Relaxed structures from a DFT study of the reaction Cu(acac)2 → Cu(acac)* + acac* (dissociative adsorption) on bare Ir(111)

They can include metastable forms and reference structures, such as a clean host or a free molecule. Learned potentials proposed many of the starting structures, and made any amorphous part.

A slab (C10CuH14Ir64O4), relaxed in r2SCAN+rVV10 with the first 32 atoms held:
93
Lattice="10.8437 0 0 -5.4218 9.3909 0 0 0 25" pbc="T T F"
Ir 0 1.565 6
Ir 2.711 1.565 6
Ir 5.422 1.565 6
Ir 8.133 1.565 6
Ir -1.355 3.913 6
Ir 1.355 3.913 6
Ir 4.066 3.913 6
Ir 6.777 3.913 6
Ir -2.711 6.261 6
Ir 0 6.261 6
Ir 2.711 6.261 6
Ir 5.422 6.261 6
Ir -4.066 8.608 6
Ir -1.355 8.608 6
Ir 1.355 8.608 6
Ir 4.066 8.608 6
Ir 1.355 0.783 8.213
Ir 4.066 0.783 8.213
Ir 6.777 0.783 8.213
Ir 9.488 0.783 8.213
Ir 0 3.13 8.213
Ir 2.711 3.13 8.213
Ir 5.422 3.13 8.213
Ir 8.133 3.13 8.213
Ir -1.356 5.478 8.213
Ir 1.355 5.478 8.213
Ir 4.066 5.478 8.213
Ir 6.777 5.478 8.213
Ir -2.711 7.826 8.213
Ir 0 7.826 8.213
Ir 2.711 7.826 8.213
Ir 5.422 7.826 8.213
Ir -0.002 0.018 10.415
Ir 2.709 0.025 10.417
Ir 5.419 0.001 10.384
Ir 8.132 0.001 10.382
Ir -1.354 2.355 10.421
Ir 1.355 2.358 10.431
Ir 4.067 2.357 10.416
Ir 6.778 2.355 10.371
Ir -2.705 4.69 10.4
Ir -0.011 4.689 10.405
Ir 2.721 4.687 10.412
Ir 5.414 4.694 10.4
Ir -1.358 7.04 10.382
Ir 1.354 7.039 10.384
Ir 4.059 7.037 10.388
Ir 6.774 7.043 10.382
Ir 5.456 1.543 12.548
Ir 6.784 3.902 12.549
Ir -0.015 1.546 12.616
Ir 8.102 1.542 12.552
Ir 2.728 1.555 12.622
Ir 1.361 3.931 12.561
Ir -2.713 6.27 12.555
Ir -0.015 6.289 12.561
Ir 2.71 6.276 12.588
Ir 5.43 6.271 12.554
Ir -4.065 8.58 12.558
Ir -1.349 8.596 12.558
Ir 1.357 8.609 12.576
Ir 4.055 8.593 12.561
Ir -1.359 3.912 12.703
Ir 4.088 3.914 12.713
Cu 1.252 5.616 14.571
O 2.874 1.62 14.741
O 0.052 1.658 14.715
C -1.321 3.611 14.85
H 8.555 3.091 14.949
C 4.229 3.632 14.857
H 5.307 3.517 15.033
H 5.509 6.042 15.055
C 3.543 2.419 15.402
C -0.329 2.643 15.369
C -1.353 4.921 15.505
C 3.747 4.862 15.489
H 7.347 4.972 15.471
H -2.715 6.557 15.716
O -0.315 5.565 15.761
C 4.68 5.995 15.768
H 4.139 6.94 15.756
O 2.557 4.956 15.886
C -2.665 5.49 15.944
C 0.156 2.74 16.779
H 0.944 3.5 16.815
H 5.099 5.841 16.771
C 3.75 2.106 16.85
H 4.797 1.816 16.985
H -2.734 5.374 17.032
H 0.56 1.78 17.092
H 3.115 1.281 17.163
H -0.64 3.069 17.449
H 3.571 2.99 17.464

A slab (C10CuH14Ir64O4), relaxed in r2SCAN+rVV10 with the first 32 atoms held:
93
Lattice="10.8437 0 0 -5.4218 9.3909 0 0 0 25" pbc="T T F"
Ir 0 1.565 6
Ir 2.711 1.565 6
Ir 5.422 1.565 6
Ir 8.133 1.565 6
Ir -1.355 3.913 6
Ir 1.355 3.913 6
Ir 4.066 3.913 6
Ir 6.777 3.913 6
Ir -2.711 6.261 6
Ir 0 6.261 6
Ir 2.711 6.261 6
Ir 5.422 6.261 6
Ir -4.066 8.608 6
Ir -1.355 8.608 6
Ir 1.355 8.608 6
Ir 4.066 8.608 6
Ir 1.355 0.783 8.213
Ir 4.066 0.783 8.213
Ir 6.777 0.783 8.213
Ir 9.488 0.783 8.213
Ir 0 3.13 8.213
Ir 2.711 3.13 8.213
Ir 5.422 3.13 8.213
Ir 8.133 3.13 8.213
Ir -1.356 5.478 8.213
Ir 1.355 5.478 8.213
Ir 4.066 5.478 8.213
Ir 6.777 5.478 8.213
Ir -2.711 7.826 8.213
Ir 0 7.826 8.213
Ir 2.711 7.826 8.213
Ir 5.422 7.826 8.213
Ir -0.003 0.014 10.404
Ir 2.703 0.013 10.401
Ir 5.417 0.001 10.386
Ir 8.137 0 10.383
Ir -1.344 2.343 10.413
Ir 1.353 2.346 10.421
Ir 4.051 2.347 10.41
Ir 6.781 2.348 10.384
Ir 0.004 4.692 10.38
Ir 2.706 4.711 10.419
Ir 5.414 4.698 10.384
Ir 8.134 4.689 10.388
Ir -1.355 7.043 10.386
Ir 1.358 7.041 10.411
Ir 4.05 7.04 10.411
Ir 6.771 7.045 10.381
Ir 1.355 3.92 12.546
Ir 2.732 1.553 12.615
Ir 5.437 1.571 12.56
Ir 8.121 1.566 12.562
Ir -1.369 3.921 12.579
Ir 4.087 3.921 12.556
Ir 6.78 3.911 12.565
Ir -2.724 6.26 12.564
Ir -0.024 6.252 12.564
Ir 5.428 6.253 12.565
Ir -4.063 8.568 12.55
Ir -1.347 8.593 12.556
Ir 1.345 8.636 12.554
Ir 4.06 8.613 12.557
Ir 0.008 1.551 12.709
Ir 2.695 6.289 12.747
Cu 0.055 4.662 14.588
O 2.703 1.563 14.717
C 0.31 1.383 14.839
H 0.177 0.294 14.969
C 2.507 6.562 14.973
H 3.301 7.28 15.171
H 1.328 9.148 15.203
H 8.784 0.39 15.352
C 1.67 1.611 15.398
C 2.858 5.211 15.44
H 4.981 5.645 15.434
C -0.79 2.089 15.521
C 1.211 7.048 15.511
O 2.014 4.312 15.559
O 0.198 6.344 15.637
H 4.555 3.928 15.659
O -0.768 3.303 15.777
H 7.965 1.871 15.935
C 4.269 4.955 15.89
C 8.883 1.283 15.967
C 1.123 8.449 16.023
H 0.119 8.633 16.398
H 1.865 8.624 16.804
C 1.823 1.705 16.88
H 9.063 0.974 17.004
H 4.298 5.085 16.978
H 2.869 1.838 17.143
H 1.437 0.787 17.336
H 1.236 2.543 17.255

A slab (C10CuH14Ir64O4), relaxed in r2SCAN+rVV10 with the first 32 atoms held:
93
Lattice="10.8437 0 0 -5.4218 9.3909 0 0 0 25" pbc="T T F"
Ir 0 1.565 6
Ir 2.711 1.565 6
Ir 5.422 1.565 6
Ir 8.133 1.565 6
Ir -1.355 3.913 6
Ir 1.355 3.913 6
Ir 4.066 3.913 6
Ir 6.777 3.913 6
Ir -2.711 6.261 6
Ir 0 6.261 6
Ir 2.711 6.261 6
Ir 5.422 6.261 6
Ir -4.066 8.608 6
Ir -1.355 8.608 6
Ir 1.355 8.608 6
Ir 4.066 8.608 6
Ir 1.355 0.783 8.213
Ir 4.066 0.783 8.213
Ir 6.777 0.783 8.213
Ir 9.488 0.783 8.213
Ir 0 3.13 8.213
Ir 2.711 3.13 8.213
Ir 5.422 3.13 8.213
Ir 8.133 3.13 8.213
Ir -1.356 5.478 8.213
Ir 1.355 5.478 8.213
Ir 4.066 5.478 8.213
Ir 6.777 5.478 8.213
Ir -2.711 7.826 8.213
Ir 0 7.826 8.213
Ir 2.711 7.826 8.213
Ir 5.422 7.826 8.213
Ir -0.005 0.008 10.386
Ir 2.709 0.014 10.408
Ir 5.42 0.003 10.384
Ir 8.132 0.007 10.386
Ir -1.36 2.371 10.414
Ir 1.359 2.353 10.408
Ir 4.063 2.352 10.423
Ir 6.777 2.356 10.38
Ir -2.711 4.693 10.403
Ir -0.008 4.689 10.408
Ir 2.724 4.688 10.414
Ir 5.411 4.689 10.406
Ir -1.355 7.039 10.383
Ir 1.357 7.04 10.388
Ir 4.06 7.039 10.387
Ir 6.77 7.039 10.381
Ir -2.723 6.287 12.548
Ir 2.708 1.544 12.614
Ir 5.458 1.542 12.556
Ir -0.013 1.552 12.553
Ir 8.127 1.562 12.565
Ir 1.342 3.905 12.552
Ir 6.773 3.902 12.556
Ir 0.005 6.283 12.563
Ir 2.718 6.278 12.578
Ir 5.42 6.273 12.56
Ir -4.086 8.596 12.558
Ir -1.345 8.596 12.555
Ir 1.361 8.618 12.572
Ir 4.063 8.608 12.566
Ir 4.067 3.904 12.721
Ir -1.373 3.943 12.75
Cu 1.347 5.461 14.571
O 2.7 1.574 14.715
C 4.043 3.561 14.847
H 5.051 3.132 14.981
C -1.513 4.232 14.974
H 8.313 3.897 15.171
H -3.186 6.522 15.17
C 3.166 2.494 15.4
C -0.51 3.26 15.438
H 6.097 5.088 15.393
H 8.895 1.636 15.45
C 3.981 4.871 15.519
C -1.296 5.601 15.504
H -0.243 1.145 15.62
O 0.687 3.553 15.556
O -0.182 6.128 15.644
O 2.918 5.463 15.772
C -0.983 1.903 15.882
H 5.227 6.574 15.873
C 5.262 5.488 15.964
C -2.475 6.38 15.993
H -2.143 7.355 16.342
H -2.991 5.84 16.79
C 3.009 2.401 16.882
H -1.076 1.927 16.974
H 5.402 5.233 17.022
H 2.346 1.579 17.14
H 3.995 2.239 17.331
H 2.609 3.339 17.268

A slab (C10CuH14Ir64O4, net moment 1 μB), relaxed in r2SCAN+rVV10 with the first 32 atoms held:
93
Lattice="10.8437 0 0 -5.4218 9.3909 0 0 0 25" pbc="T T F"
Ir 0 1.565 6
Ir 2.711 1.565 6
Ir 5.422 1.565 6
Ir 8.133 1.565 6
Ir -1.356 3.913 6
Ir 1.356 3.913 6
Ir 4.066 3.913 6
Ir 6.777 3.913 6
Ir -2.711 6.261 6
Ir 0 6.261 6
Ir 2.711 6.261 6
Ir 5.422 6.261 6
Ir -4.066 8.608 6
Ir -1.356 8.608 6
Ir 1.356 8.608 6
Ir 4.066 8.608 6
Ir 1.356 0.783 8.214
Ir 4.066 0.783 8.214
Ir 6.777 0.783 8.214
Ir 9.488 0.783 8.214
Ir 0 3.13 8.214
Ir 2.711 3.13 8.214
Ir 5.422 3.13 8.214
Ir 8.133 3.13 8.214
Ir -1.356 5.478 8.214
Ir 1.356 5.478 8.214
Ir 4.066 5.478 8.214
Ir 6.777 5.478 8.214
Ir -2.711 7.826 8.214
Ir 0 7.826 8.214
Ir 2.711 7.826 8.214
Ir 5.422 7.826 8.214
Ir 0.001 0.007 10.398
Ir 2.705 0.01 10.385
Ir 5.418 0 10.381
Ir 8.133 0 10.377
Ir -1.344 2.345 10.414
Ir 1.337 2.347 10.428
Ir 4.055 2.354 10.385
Ir 6.775 2.351 10.381
Ir -2.707 4.692 10.389
Ir 0.007 4.691 10.388
Ir 2.703 4.712 10.428
Ir 5.409 4.696 10.384
Ir -4.068 7.045 10.381
Ir -1.35 7.041 10.389
Ir 1.364 7.035 10.413
Ir 4.061 7.04 10.398
Ir 8.109 1.562 12.549
Ir 5.447 6.255 12.55
Ir 1.346 8.63 12.549
Ir 4.058 8.613 12.532
Ir 2.732 1.56 12.568
Ir 5.418 1.567 12.564
Ir -1.363 3.927 12.566
Ir 1.351 3.915 12.596
Ir 4.081 3.898 12.568
Ir 6.78 3.912 12.563
Ir -2.706 6.258 12.566
Ir -0.017 6.258 12.565
Ir -4.048 8.589 12.55
Ir -1.353 8.606 12.563
Ir -0.005 1.55 12.724
Ir 2.72 6.273 12.722
C -0.171 1.225 14.945
C 2.908 6.583 14.944
H 10.131 0.283 15.002
H 3.45 7.525 15.001
H 7.994 1.363 15.145
H 5.59 6.451 15.14
H -4.11 8.368 15.131
H 1.432 8.827 15.139
Cu 1.373 3.902 15.364
C 1.186 1.099 15.462
C -0.958 2.335 15.466
C 3.7 5.473 15.458
C 1.554 6.704 15.467
O 1.921 2.072 15.722
O -0.482 3.457 15.73
O 3.23 4.348 15.718
O 0.824 5.729 15.733
C 8.453 2.091 15.82
H 7.893 3.023 15.791
H 5.695 4.793 15.79
C 5.131 5.723 15.816
H -0.045 8.076 15.801
C 1.043 8.064 15.821
C -3.733 9.128 15.822
H -2.645 9.116 15.822
H 8.425 1.684 16.838
H 5.156 6.133 16.833
H 1.389 8.3 16.834
H -4.099 8.889 16.828

A slab (C10CuH14Ir64O4), relaxed in r2SCAN+rVV10 with the first 32 atoms held:
93
Lattice="10.8437 0 0 -5.4218 9.3909 0 0 0 25" pbc="T T F"
Ir 0 1.565 6
Ir 2.711 1.565 6
Ir 5.422 1.565 6
Ir 8.133 1.565 6
Ir -1.356 3.913 6
Ir 1.356 3.913 6
Ir 4.066 3.913 6
Ir 6.777 3.913 6
Ir -2.711 6.261 6
Ir 0 6.261 6
Ir 2.711 6.261 6
Ir 5.422 6.261 6
Ir -4.066 8.608 6
Ir -1.356 8.608 6
Ir 1.356 8.608 6
Ir 4.066 8.608 6
Ir 1.356 0.783 8.214
Ir 4.066 0.783 8.214
Ir 6.777 0.783 8.214
Ir 9.488 0.783 8.214
Ir 0 3.13 8.214
Ir 2.711 3.13 8.214
Ir 5.422 3.13 8.214
Ir 8.133 3.13 8.214
Ir -1.356 5.478 8.214
Ir 1.356 5.478 8.214
Ir 4.066 5.478 8.214
Ir 6.777 5.478 8.214
Ir -2.711 7.826 8.214
Ir 0 7.826 8.214
Ir 2.711 7.826 8.214
Ir 5.422 7.826 8.214
Ir -0.002 0.022 10.42
Ir 2.705 0.01 10.409
Ir 5.418 0.001 10.393
Ir 8.136 0.003 10.395
Ir -1.348 2.347 10.409
Ir 1.349 2.34 10.422
Ir 4.052 2.343 10.418
Ir 6.778 2.348 10.388
Ir -2.71 4.693 10.387
Ir 0 4.696 10.38
Ir 2.707 4.693 10.386
Ir 5.416 4.697 10.388
Ir -1.358 7.045 10.389
Ir 1.351 7.046 10.393
Ir 4.06 7.047 10.399
Ir -4.071 7.055 10.385
Ir 1.363 3.942 12.541
Ir 2.723 1.56 12.617
Ir 5.44 1.565 12.565
Ir 8.123 1.558 12.565
Ir -1.376 3.93 12.559
Ir 4.083 3.927 12.568
Ir 6.777 3.917 12.568
Ir -2.711 6.261 12.567
Ir -0.007 6.257 12.589
Ir 2.718 6.274 12.577
Ir 5.426 6.259 12.568
Ir -4.069 8.576 12.562
Ir -1.34 8.59 12.564
Ir 1.354 8.616 12.574
Ir 4.06 8.601 12.577
Ir 0.006 1.584 12.705
Cu 1.293 5.306 14.608
O 2.647 1.573 14.708
C 0.232 1.712 14.835
H -0.201 0.76 15.18
H 8.425 1.682 15.282
C 1.623 1.732 15.383
C -0.594 2.836 15.375
H 5.619 4.911 15.419
O -0.145 3.975 15.543
O 2.926 4.635 15.513
H 8.214 3.406 15.714
C 8.851 2.529 15.824
O 1.087 6.811 15.796
C 3.7 5.451 16.111
H 1.496 9.358 16.115
C 5.085 4.937 16.378
C 2.091 7.339 16.362
C 3.362 6.756 16.499
H 5.034 3.909 16.74
C 1.806 1.907 16.853
H 8.901 2.265 16.887
C 1.841 8.71 16.926
H 4.126 7.337 16.996
H 1.754 2.98 17.056
H 5.642 5.561 17.075
H 2.784 1.54 17.157
H 1.009 1.415 17.413
H 2.725 9.139 17.394
H 1.031 8.655 17.656
